Relaxed structures: HfSe2 on MoS2

In the stack, the two sheets are strained by up to about 3% to share a cell.

The stack (Hf3Mo4S8Se6), relaxed in r2SCAN+rVV10:
21
Lattice="6.4243 0 0 -3.2122 5.5636 0 0 0 23.6402" pbc="T T F"
S 0 1.854 7.012
S 3.212 1.855 7.013
S -1.606 4.637 7.012
S 1.606 4.636 7.012
Mo -0.001 0 8.555
Mo 3.213 0.001 8.555
Mo -1.607 2.783 8.556
Mo 1.606 2.78 8.556
S -0.003 1.855 10.102
S 3.213 1.855 10.104
S -1.604 4.64 10.096
S 1.607 4.632 10.1
Se 4.592 0.173 13.508
Se 1.382 2.025 13.505
Se -1.832 3.875 13.511
Hf 0.31 0.17 15.08
Hf 3.522 2.025 15.084
Hf 0.31 3.879 15.082
Se 2.452 0.17 16.657
Se -0.759 2.025 16.658
Se 2.451 3.88 16.657
